Relaxed structures: AuSc on amorphous Al2O3

The learned potential PET-MAD made the oxide and the electrode by melting and quenching. DFT then relaxed the atoms toward forces of 0.1 eV/Å.

A periodic stack of oxide and electrode (Al58Au29O87Sc29), relaxed in r2SCAN:
203
Lattice="10.5 0 0 0 10.5 0 0 0 26.3404" pbc="T T T"
O 7.668 8.381 0.293
Al 10.055 3.29 0.461
O 1.943 5.873 0.472
O 7.063 5.642 0.684
Al 0.307 6.274 0.749
O 4.399 1.653 1.087
O 1.347 3.125 1.079
O 4.227 4.524 1.092
O 9.251 1.857 1.23
O 6.671 3.143 1.31
O 2.492 9.462 1.3
O 6.836 0.19 1.448
Al 5.082 10.338 1.357
Al 10.117 0.325 1.55
O 10.002 4.841 1.492
Al 7.569 1.735 1.765
Al 2.893 5.422 1.835
Al 5 3.097 1.907
O 5.598 8.513 1.906
O 0.355 7.566 2.054
Al 7.341 9.001 2.071
O 1.023 0.95 2.297
Al 7.192 5.802 2.444
Al 1.947 8.242 2.418
O 3.194 7.038 2.591
O 9.096 9.779 2.619
Al 2.591 0.254 2.791
Al 1.469 2.734 2.83
O 8.01 7.379 2.76
O 4.337 10.443 2.987
Al 4.821 7.516 3.134
O 2.231 4.536 3.245
O 8.021 4.474 3.284
Al 9.758 4.544 3.258
O 5.649 5.962 3.275
Al 9.629 7.627 3.378
O 7.781 1.774 3.52
O 2.769 1.85 3.641
O 5.504 3.286 3.604
O 1.837 9.391 3.798
O 0.078 3.126 3.898
Al 8.425 0.234 4.109
O 10.029 6.019 4.095
O 6.956 9.809 4.084
Al 7.32 3.283 4.457
Al 5.255 10.152 4.466
Al 5.053 4.704 4.629
O 4.771 8.458 4.652
O 9.983 0.489 4.936
Al 2.49 4.989 4.995
O 10.142 8.246 4.987
O 3.912 6.067 5.109
Al 0.698 9.662 5.148
Al 3.205 2.068 5.328
O 3.678 3.739 5.449
O 4.496 0.822 5.636
Al 10.309 2.202 5.594
O 6.533 4.546 5.56
O 8.572 2.84 5.723
Al 10.235 6.567 5.808
O 1.312 5.744 6.044
Al 4.517 7.436 6.042
O 1.594 2.24 6.095
O 8.804 6.118 6.718
O 1.279 9.925 6.75
Al 7.083 5.574 6.899
O 5.973 6.999 6.901
O 3.256 7.968 7.09
Sc 5.02 0.741 7.662
Sc 8.423 2.515 7.745
Sc 2.175 6.396 7.874
Al 2.561 9.402 8.028
Sc 10.073 10.149 8.008
Sc 1.265 2.474 8.188
Au 7.314 10.32 8.572
Sc 9.259 6.253 8.795
Sc 6.008 7.706 8.882
Au 6.993 4.542 9.147
Au 0.668 8.062 9.329
Au 3.466 1.474 9.703
Au 1.003 4.807 9.747
Sc 4.096 4.214 9.812
Sc 6.574 1.91 10.195
Au 9.691 1.493 10.29
Au 3.405 7.684 10.379
Sc 8.571 9.323 10.78
Au 7.736 6.778 11.018
Sc 1.35 10.094 10.957
Sc 5.051 9.832 11.163
Sc 9.048 4.156 11.352
Sc 1.496 2.749 11.539
Au 6.307 4.215 11.818
Sc 0.594 6.991 11.886
Au 2.732 5.191 12.03
Sc 5.201 6.684 12.17
Au 3.331 0.795 12.56
Au 6.711 1.422 12.792
Au 9.928 9.23 13.158
Sc 9.517 1.407 13.304
Au 6.999 9.108 13.325
Sc 4.295 3.299 13.371
Sc 8.322 6.69 13.703
Au 4.012 8.672 13.765
Au 8.222 3.76 14.087
Au 1.856 2.3 14.399
Sc 0.249 4.45 14.589
Sc 3.088 6.226 14.567
Sc 1.686 10.014 14.601
Au 5.92 5.231 14.668
Sc 5.152 0.432 14.792
Au 0.378 7.307 14.894
Sc 5.909 7.729 15.713
Au 7.314 1.706 15.94
Sc 8.713 9.667 15.86
Au 10.057 1.967 16.129
Au 4.732 2.968 16.152
Au 8.354 6.786 16.462
Au 3.309 0.641 16.849
Au 1.648 5.809 16.829
Sc 2.026 3.081 17.244
Au 4.365 5.615 17.155
Au 0.75 10.034 17.221
Au 5.998 9.994 17.194
Sc 3.19 8.355 17.348
Sc 6.896 4.513 17.389
Au 9.746 4.494 17.454
Sc 10.472 7.5 18.062
O 2.385 3.658 19.219
Al 2.616 5.488 19.246
O 3.677 8.229 19.27
O 6.932 4.78 19.479
Al 5.337 9.023 19.495
Al 8.714 4.257 19.766
O 9.456 8.023 19.847
O 6.972 9.957 19.821
O 1.318 6.633 19.936
O 6.318 7.497 19.931
O 8.124 2.484 20.213
Al 5.799 5.832 20.322
Al 7.81 8.441 20.254
O 10.379 3.537 20.355
O 0.65 1.247 20.549
Al 7.202 1.025 20.638
Al 1.613 2.917 20.6
O 3.991 5.652 20.563
Al 10.386 6.96 20.914
Al 3.259 8.247 20.964
Al 9.623 1.949 21.074
O 9.318 5.549 21.096
O 4.676 9.343 21.23
O 5.725 1.258 21.535
O 1.936 9.281 21.46
O 8.677 0.473 21.608
O 2.737 1.8 21.615
Al 1.569 0.451 21.774
O 1.772 4.402 21.852
Al 10.468 4.452 22.028
O 7.792 8.38 22.038
O 6.268 5.788 22.151
Al 4.333 2.034 22.265
Al 3.294 5.237 22.287
O 2.992 7.245 22.432
O 4.615 3.752 22.483
O 10.098 2.771 22.61
O 0.197 7.373 22.658
Al 5.303 10.05 22.768
Al 6.697 7.33 22.946
Al 8.466 9.858 22.976
Al 1.518 8.541 23.068
Al 6.174 4.284 23.165
O 7.532 3.133 23.319
O 0.84 10.373 23.335
O 5.298 8.278 23.492
O 6.871 10.421 23.517
O 4.36 0.88 23.657
O 9.852 5.046 23.664
Al 9.491 6.788 23.998
Al 7.309 1.514 24.129
Al 9.319 3.325 24.089
O 3.466 5.569 24.069
O 9.226 8.78 24.131
Al 3.897 7.341 24.203
O 8.994 1.067 24.334
O 7.603 6.759 24.364
O 2.525 8.524 24.629
Al 0.182 0.695 24.818
O 5.871 4.545 24.904
O 0.333 2.63 25.204
O 3.539 3.055 25.31
O 6.297 2.017 25.415
Al 4.617 1.489 25.461
Al 4.211 4.877 25.537
O 1.927 0.759 25.592
O 8.671 3.712 25.727
O 4.872 6.821 25.69
O 10.016 7.061 25.75
Al 9.2 8.672 25.847
Al 2.003 2.503 25.902
Al 6.647 7.004 25.941
Al 2.793 9.747 25.909
O 4.49 10.189 26.001
Al 6.996 3.972 26.136
O 10.192 10.063 26.303

A periodic stack of oxide and electrode (Al58Au29O87Sc29), relaxed in r2SCAN:
203
Lattice="10.5 0 0 0 10.5 0 0 0 26.5946" pbc="T T T"
O 5.985 3.352 0.234
O 3.328 4.245 0.201
Al 2.571 5.974 0.187
O 6.067 5.812 0.445
O 3.931 1.279 0.507
O 8.788 4.636 0.469
Al 5.679 1.674 0.64
Al 2.776 2.618 0.711
O 1.647 9.853 0.709
Al 3.433 10.016 0.663
O 0.947 6 1.013
Al 5.584 7.502 1.026
Al 0.922 7.994 1.003
Al 7.088 4.504 1.099
O 9.591 8.011 1.084
O 3.836 6.851 1.281
Al 9.977 5.295 1.64
O 4.819 9.356 1.58
O 10.333 1.127 1.709
O 7.822 9.653 2.106
O 6.123 1.3 2.318
O 2.363 2.576 2.42
O 6.58 7.453 2.479
O 1.758 7.974 2.636
Al 6.131 10.003 2.6
Al 9.184 0.149 2.692
O 7.3 3.908 2.711
O 0.108 4.022 2.712
Al 0.61 2.318 2.767
O 8.936 6.144 2.811
Al 8.501 7.965 2.782
Al 3.158 6.889 2.944
O 2.57 5.274 3.184
O 9.935 9.166 3.405
Al 3.126 3.7 3.657
O 8.381 1.327 3.813
Al 6.746 2.393 3.776
Al 8.09 4.948 4.024
O 4.748 3.279 4.076
Al 0.783 8.297 4.104
Al 0.817 5.005 4.194
Al 6.175 7.52 4.23
O 5.856 9.391 4.208
O 4.179 7.453 4.303
O 0.462 1.602 4.381
O 7.944 8.035 4.528
O 1.027 6.663 4.819
O 6.655 5.864 4.891
O 1.84 3.729 4.952
O 9.657 4.833 4.966
O 7.477 3.469 5.1
O 5.978 1.361 5.25
Al 9.377 1.536 5.272
O 1.728 9.184 5.294
Al 3.287 8.322 5.635
Al 4.783 2.578 5.718
Al 1.461 2.2 5.805
Al 5.784 10.2 5.763
Al 8.538 8.88 5.935
O 3.232 1.833 5.981
O 9.431 10.467 6.082
Al 6.675 4.639 6.209
O 10.09 8.1 6.322
O 4.15 9.713 6.283
O 10.097 2.644 6.554
Al 9.609 4.385 6.675
Al 0.938 6.897 6.693
O 6.99 9.312 6.733
Al 0.536 9.686 6.744
O 5.253 3.839 6.862
O 2.762 7.16 6.851
O 1.323 0.803 6.998
Al 3.205 0.519 7.266
O 8.034 4.868 7.31
O 0.399 5.357 7.379
Sc 10.325 1.603 8.554
Sc 3.258 7.456 8.836
Sc 6.641 9.204 8.777
Sc 4.939 3.564 8.939
Au 0.708 8.466 8.986
Au 7.425 2.079 9.137
Au 4.679 0.842 9.18
Sc 7.902 4.938 9.35
Sc 0.607 5.331 9.46
Au 8.731 7.489 9.633
Au 2.148 2.658 9.818
Au 5.744 6.56 9.83
Sc 2.185 10.342 10.105
Au 3.208 5.181 10.38
Au 9.2 10.233 10.554
Au 4.789 9.153 11.039
Sc 6.731 0.567 11.207
Sc 9.14 2.715 11.247
Sc 0.163 8.057 11.79
Sc 7.256 7.863 11.883
Sc 3.854 1.521 12.031
Au 0.752 1.19 12.149
Au 9.443 5.376 12.063
Sc 1.435 3.892 12.293
Sc 3.899 6.863 12.435
Au 2.532 9.481 12.785
Sc 6.856 4.821 12.865
Au 4.163 4.128 12.975
Au 7.053 2.144 13.272
Sc 9.086 10.456 13.527
Au 1.295 6.27 13.63
Sc 5.237 9.624 13.896
Au 6.037 6.949 14.386
Sc 9.487 3.256 14.512
Sc 8.927 6.884 14.573
Au 4.48 1.878 14.654
Sc 1.857 0.96 14.765
Au 0.503 8.762 14.811
Au 1.788 3.767 15.095
Au 3.242 7.826 15.125
Sc 4.277 5.149 15.566
Sc 6.892 1.233 15.831
Au 6.838 4.297 15.787
Au 7.264 9.016 15.829
Au 9.933 0.709 16.123
Sc 1.384 6.213 16.512
Au 9.393 4.987 16.778
Sc 4.437 9.187 17.095
Au 3.276 1.384 17.19
Sc 0.634 2.77 17.502
Au 9.748 7.667 17.518
Sc 6.962 6.657 17.611
Sc 1.348 9.689 17.64
Au 8.275 2.446 17.707
Au 3.064 4.192 17.925
Sc 8.405 10.012 18.128
Sc 5.593 3.22 18.181
Au 5.893 0.509 18.376
O 3.013 8.834 18.711
O 1.177 0.068 19.539
O 0.108 2.735 19.57
O 6.932 6.188 19.598
Al 4.497 7.974 19.57
Al 0.439 6.982 19.669
O 9.132 10.226 19.992
Al 10.317 1.069 20.081
O 6.059 3.487 20.104
O 1.297 5.465 20.095
O 4.332 6.28 20.301
Al 2.378 9.555 20.352
Al 3.027 5.047 20.711
Al 5.764 5.193 20.654
Al 0.606 3.937 20.762
O 9.458 7.229 20.763
O 1.513 8.005 20.819
Al 7.725 6.927 20.97
O 4.095 9.151 20.969
O 2.255 3.435 21.243
Al 9.293 8.959 21.167
O 6.861 0.99 21.471
Al 5.735 2.498 21.612
O 7.574 8.622 21.663
O 9.923 1.397 21.862
O 4.697 4.213 21.948
O 2.189 0.021 21.985
O 6.863 5.827 22.038
O 10.129 4.478 22.064
O 4.343 1.462 22.312
Al 8.257 1.718 22.412
O 2.834 5.861 22.423
Al 1.944 7.354 22.399
Al 2.886 2.45 22.542
O 10.248 9.389 22.534
Al 3.861 9.993 22.519
Al 6.846 10.02 22.46
O 7.178 3.096 22.7
Al 0.683 0.404 22.961
Al 7.065 4.72 23.38
O 2.951 8.466 23.376
O 1.427 1.922 23.464
Al 3.996 4.989 23.478
Al 10.209 5.426 23.47
O 0.525 7.022 23.464
O 5.455 9.687 23.512
O 7.971 0.37 23.628
O 3.087 3.567 24.04
Al 10.338 8.609 24.125
O 8.558 5.143 24.221
O 5.597 4.762 24.375
Al 1.527 3.074 24.744
O 0.596 10.19 24.715
O 0.389 4.415 24.874
O 8.959 8.097 24.941
Al 3.152 7.902 25.003
O 8.846 2.437 25.194
O 3.708 6.163 25.187
Al 8.104 0.918 25.304
Al 5.715 9.611 25.305
Al 9.221 4.064 25.46
O 4.034 9.257 25.734
O 6.407 0.669 25.925
Al 4.989 4.778 26.051
O 1.837 7.582 26.088
O 1.406 2.115 26.267
O 6.628 8.459 26.336
O 9.097 10.431 26.367
Al 0.419 0.45 26.493
Al 8.476 8.708 26.466

A periodic stack of oxide and electrode (Al58Au29O87Sc29), relaxed in r2SCAN:
203
Lattice="10.5 0 0 0 10.5 0 0 0 27.252" pbc="T T T"
O 4.081 5.227 0.021
O 10.287 7.208 0.142
Al 5.966 8.491 0.209
O 6.055 10.209 0.158
O 6.951 3.918 0.263
Al 5.251 3.962 0.471
O 0.465 1.525 0.619
O 7.666 8.003 0.68
Al 0.678 3.296 0.843
Al 2.536 5.218 0.948
Al 5.87 1.163 1.001
O 4.495 8.106 1.071
O 0.571 9.418 1.171
Al 8.006 3.4 1.535
O 2.326 3.529 1.621
O 7.525 1.626 1.699
O 9.745 3.768 1.776
O 1.791 6.517 1.903
Al 0.383 7.697 1.882
Al 0.875 0.438 2.022
O 4.939 3.949 2.258
O 4.822 1.293 2.436
Al 7.814 7.635 2.441
Al 3.55 2.663 2.597
O 6.26 6.788 2.637
O 9.358 6.764 2.626
O 2.408 0.879 2.713
Al 4.657 7.602 2.711
Al 8.255 0.528 2.926
O 7.683 4.475 2.909
O 10.034 0.594 3.13
Al 6.033 5.071 3.16
O 7.703 9.311 3.159
Al 3.862 0.13 3.371
Al 9.449 5.022 3.354
O 3.813 6.29 3.534
Al 1.944 6.453 3.74
O 0.955 8.027 3.731
O 0.774 4.969 3.786
O 4.434 9.004 3.787
O 3.039 3.07 4.288
O 8.075 1.246 4.503
Al 1.397 3.64 4.808
O 5.875 5.288 4.875
O 4.162 0.621 5.01
Al 9.989 0.843 4.972
Al 7.727 9.046 5.022
O 0.048 2.533 5.133
O 7.702 7.348 5.099
O 8.9 4.793 5.203
Al 0.4 8.798 5.272
O 9.333 9.644 5.342
Al 4.242 6.008 5.441
O 2.442 6.38 5.462
Al 4.017 2.282 5.631
O 1.092 10.441 5.636
Al 7.43 5.75 5.689
Al 4.709 9.395 5.655
O 6.477 10.038 5.856
Al 7.106 1.337 5.971
O 5.76 2.505 6.067
O 4.79 7.564 6.251
Al 9.664 3.614 6.411
O 1.102 4.367 6.419
O 4.056 4.418 6.48
O 0.299 7.606 6.563
Al 1.325 6.148 6.796
O 2.781 2.002 6.86
O 8.539 2.07 6.859
O 3.456 9.566 6.959
Al 2.147 0.314 7.101
Al 5.597 3.905 7.287
O 6.91 5.137 7.271
Sc 2.577 3.729 7.973
Sc 3.99 7.964 8.142
Sc 0.001 7.944 8.591
Au 10.052 4.649 8.845
Sc 8.85 2.087 8.869
Au 2.051 6.284 9.16
Au 6.122 2.45 9.333
Sc 7.37 5.075 9.291
Au 4.094 0.509 9.413
Au 4.525 4.715 9.799
Au 9.598 10.142 9.902
Sc 1.446 0.88 10.261
Au 8.406 7.479 10.262
Sc 6.895 10.311 10.257
Au 5.654 7.359 10.494
Au 1.627 3.698 10.629
Au 1.434 8.473 11.164
Sc 3.934 2.397 11.582
Au 7.696 2.728 11.628
Sc 10.464 6.129 11.637
Sc 4.097 9.342 11.572
Sc 3.249 6.224 11.655
Sc 6.012 4.911 12.527
Sc 9.931 9.972 12.627
Sc 10.323 2.817 12.662
Sc 7.26 8.067 12.765
Au 2.218 0.305 12.895
Au 7.016 0.336 12.989
Au 1.872 4.604 13.393
Au 8.552 5.079 13.369
Au 4.832 7.338 13.646
Sc 1.993 7.958 14.081
Au 4.735 2.915 14.163
Au 9.584 7.665 14.334
Sc 4.853 10.326 14.598
Sc 7.406 2.8 14.668
Sc 2.132 2.085 14.933
Sc 3.845 5.259 15.165
Au 0.61 10.091 15.21
Sc 0.005 5.027 15.356
Sc 8.285 10.076 15.397
Au 9.915 2.073 15.472
Sc 7.396 6.306 15.75
Au 5.118 7.913 16.367
Au 3.136 10.192 16.718
Au 2.494 7.052 16.839
Sc 4.653 2.491 17.02
Sc 0.004 8.014 16.971
Au 7.21 1.333 17.112
Au 7.8 8.374 17.526
Au 1.776 1.98 17.607
Au 7.006 4.059 17.578
Au 4.572 5.266 17.77
Sc 9.53 2.983 18.056
Sc 1.86 4.677 18.12
Sc 5.57 9.908 18.129
Au 9.477 5.756 18.173
Sc 6.983 6.349 19.163
O 8.936 2.67 20.022
Al 7.366 3.499 19.967
O 2.086 4.925 20.198
O 3.93 7.55 20.241
O 5.423 10.095 20.233
O 0.997 7.548 20.469
Al 2.538 6.596 20.563
Al 9.759 6.695 20.636
O 7.332 5.108 20.832
O 0.963 2.202 20.896
Al 4.227 9.049 21.039
O 2.692 10.037 21.014
O 6.224 2.546 21.099
O 10.399 10.321 21.055
Al 6.344 0.726 21.233
Al 9.728 1.581 21.18
O 8.674 7.974 21.188
Al 1.167 9.137 21.191
O 8.044 0.491 21.338
O 3.369 2.537 21.335
Al 1.879 3.64 21.356
Al 2.244 1.15 21.593
Al 8.92 9.547 21.797
Al 4.823 3.308 21.863
O 4.965 5.051 22.029
O 10.139 6.036 22.403
O 2.614 6.487 22.379
Al 6.752 5.31 22.454
O 4.51 8.478 22.707
O 5.579 0.448 22.803
O 9.749 2.208 22.848
O 1.024 8.682 22.901
Al 4.335 6.586 22.984
Al 1.053 6.921 23.103
O 1.642 0.9 23.232
O 1.882 3.755 23.154
O 6.201 6.675 23.392
O 7.914 4.509 23.538
O 9.259 9.859 23.537
O 4.834 3.074 23.674
Al 8.65 2.916 23.994
Al 0.543 10.115 23.989
Al 5.721 1.614 24.121
Al 0.814 2.435 24.132
Al 9.516 5.472 24.099
Al 4.971 9.564 24.1
Al 3.288 3.931 24.296
O 7.486 1.603 24.56
O 3.863 5.64 24.56
O 6.749 9.213 24.609
O 0.577 6.285 24.678
O 9.991 3.8 24.768
Al 6.893 7.42 24.788
Al 8.172 10.347 24.845
O 4.625 0.63 25.047
O 0.102 1.085 25.161
O 8.541 6.948 25.182
O 3.977 8.522 25.228
O 2.583 2.717 25.378
O 0.991 9.227 25.496
Al 4.121 6.674 26.06
Al 3.52 1.423 26.19
O 5.859 7.156 26.192
Al 2.581 8.953 26.208
O 9.049 9.773 26.298
Al 0.901 6.345 26.373
O 2.451 7.162 26.609
Al 0.368 0.071 26.651
Al 8.933 8.016 26.675
O 2.558 0.117 26.841
O 1.156 4.762 27.113
O 4.758 2.283 27.245

A periodic stack of oxide and electrode (Al58Au29O87Sc29), relaxed in r2SCAN:
203
Lattice="10.5 0 0 0 10.5 0 0 0 27.5673" pbc="T T T"
O 4.604 2.421 0.128
Al 1.658 7.935 0.078
Al 3.788 0.866 0.173
O 8.095 9.26 0.168
Al 9.385 4.937 0.442
O 5.749 7.181 0.397
Al 2.181 5.292 0.531
O 5.132 10.106 0.601
Al 6.171 2.854 0.748
O 8.784 3.244 0.709
Al 4.518 8.456 0.751
O 7.159 1.387 0.945
Al 9.823 9.335 0.911
O 8.293 6.108 0.981
Al 6.832 10.168 1
O 9.906 0.561 1.08
O 0.503 4.799 1.091
O 2.419 6.884 1.435
Al 1.284 0.787 1.474
Al 6.681 6.048 1.518
O 5.836 4.44 1.63
O 1.239 9.379 1.552
Al 8.803 1.773 1.756
O 3.067 0.962 2.069
O 2.7 4.324 2.103
O 9.649 8.334 2.352
O 0.576 2.166 2.474
Al 1.028 3.891 2.547
O 4.235 8.512 2.54
O 6.92 9.329 2.618
Al 4.36 4.376 2.706
Al 3.145 7.181 2.985
O 7.005 6.671 3.196
Al 8.119 8.08 3.175
Al 0.638 8.915 3.222
O 8.122 1.535 3.329
O 4.414 6.006 3.466
Al 3.737 1.591 3.602
Al 5.41 9.301 3.626
O 4.672 3.067 3.752
O 5.192 0.508 4.037
O 1.817 7.784 4.013
O 0.293 3.961 4.132
O 0.287 10.44 4.058
Al 0.525 1.85 4.304
Al 6.867 1.209 4.502
Al 5.805 6.469 4.533
O 2.308 2.163 4.613
O 8.907 8.469 4.682
O 5.665 8.186 4.987
Al 9.347 10.333 5.269
O 2.545 5.375 5.432
O 9.706 1.64 5.522
Al 1.822 6.942 5.646
O 7.546 10.433 5.573
O 6.896 2.495 5.709
Al 10.466 4.689 5.713
Al 2.593 3.635 5.76
O 6.167 5.326 5.793
O 0.103 6.464 5.839
O 8.791 4.427 6.195
Al 9.493 7.783 6.178
Al 5.671 3.644 6.326
Al 8.546 2.67 6.463
O 1.022 3.559 6.64
O 10.1 9.4 6.633
O 4.024 3.086 6.654
Sc 6.61 8.955 6.79
O 2.016 8.179 6.873
O 8.067 7.287 7.068
Al 7.545 5.385 7.252
O 1.606 0.89 7.414
Al 1.065 9.687 7.67
O 6.548 3.901 7.84
Al 0.671 2.329 7.965
O 9.36 2.47 8.029
Sc 3.495 1.687 8.229
Au 4.754 9.738 8.522
Sc 2.731 7.664 8.695
Sc 8.672 7.035 9.242
Sc 9.368 3.835 9.626
Sc 6.076 4.526 9.714
Sc 6.468 0.986 9.954
Au 0.617 8.957 10.046
Au 1.671 3.105 10.111
Sc 5.559 7.665 10.111
Au 3.523 5.493 10.224
Au 7.804 9.216 10.524
Au 0.504 5.941 10.659
Sc 2.375 0.443 11.011
Au 4.479 2.596 11.002
Au 7.65 2.892 11.61
Sc 9.513 0.71 11.653
Au 7.76 5.93 11.704
Au 4.891 9.925 11.657
Sc 2.618 7.679 11.827
Sc 9.64 7.901 12.21
Sc 9.828 4.247 12.713
Sc 2.62 4.366 12.739
Sc 6.429 8.059 13.043
Au 1.219 2.054 13.096
Au 0.998 9.644 13.101
Sc 5.919 4.516 13.158
Sc 6.58 1.052 13.523
Au 0.956 6.435 13.711
Au 4.071 2.188 13.845
Au 4.012 6.693 13.933
Sc 3.607 9.626 14.13
Au 8.679 9.536 14.439
Sc 8.54 6.557 14.745
Sc 9.693 1.603 14.794
Au 8.168 3.789 15.041
Sc 0.703 8.419 15.623
Au 3.277 4.521 15.674
Au 6.119 5.679 15.672
Au 6.254 8.432 15.746
Sc 0.517 4.663 15.782
Au 5.07 0.349 16.011
Sc 2.178 1.83 15.975
Sc 5.58 3.007 16.139
Sc 3.838 7.137 16.744
Sc 7.683 0.156 16.915
Au 10.448 0.147 17.077
Au 2.621 9.714 17.074
Au 8.825 8.085 17.179
Au 9.953 2.935 17.632
Au 1.121 6.66 17.635
Sc 8.135 5.168 17.719
Au 3.872 1.774 18.143
Au 5.096 5.106 18.151
Au 7.063 2.612 18.381
Sc 2.454 4.133 18.529
Al 9.336 7.468 19.519
O 9.039 5.714 19.553
Sc 0.801 0.024 19.713
Al 9.978 4.226 19.792
O 1.174 4.738 20.083
O 0.336 8.314 20.189
Al 4.832 4.991 20.549
O 3.472 3.672 20.565
O 0.803 1.959 20.674
O 9.416 0.155 20.784
O 2.61 0.357 20.795
O 8.302 7.791 21.091
Al 2.6 2.158 21.243
O 9.006 3.452 21.237
O 6.478 5.268 21.263
Al 9.709 1.794 21.399
Al 2.27 4.89 21.483
Al 1.169 7.893 21.669
O 3.81 5.874 21.817
Al 8.997 9.274 21.8
O 2.826 8.475 21.94
Al 7.148 6.758 22.02
Al 7.57 4.128 22.147
Al 3.426 10.211 22.186
O 1.227 6.219 22.291
O 2.032 3.401 22.523
O 3.933 1.456 22.588
O 0.038 8.849 22.701
Al 4.022 7.392 22.818
O 5.839 7.707 22.757
O 6.614 2.942 22.914
O 7.78 9.67 23.023
O 9.549 1.462 23.151
O 7.993 5.639 23.203
O 4.354 9.571 23.537
Al 5.388 1.956 23.635
Al 6.13 9.333 23.802
Al 0.85 5.632 23.901
Al 2.676 3.234 24.137
O 10.143 4.349 24.051
Al 8.287 0.553 24.219
Al 10.223 2.607 24.343
O 6.445 0.654 24.355
Al 0.176 8.765 24.448
O 2.321 4.921 24.539
O 3.374 7.385 24.523
O 10.329 6.942 24.61
O 1.411 2.109 24.822
O 4.33 2.983 24.755
Al 8.889 5.767 24.769
O 1.635 9.592 24.994
O 9.228 9.627 25.116
Al 3.758 9.078 25.294
O 8.902 1.979 25.426
O 5.634 8.593 25.448
Al 1.995 0.666 25.719
O 5.084 5.641 25.685
Al 3.216 5.967 25.672
O 7.842 7.04 25.7
O 3.721 0.327 25.915
Al 6.086 7.017 26.11
Al 4.799 3.818 26.297
O 9.041 4.73 26.26
Al 8.76 8.419 26.334
Al 8.257 3.157 26.516
O 6.563 3.493 26.674
O 1.767 6.427 26.694
O 3.341 4.587 26.981
O 10.412 8.323 27.14
O 3.266 8.539 27.086
O 1.915 1.049 27.427
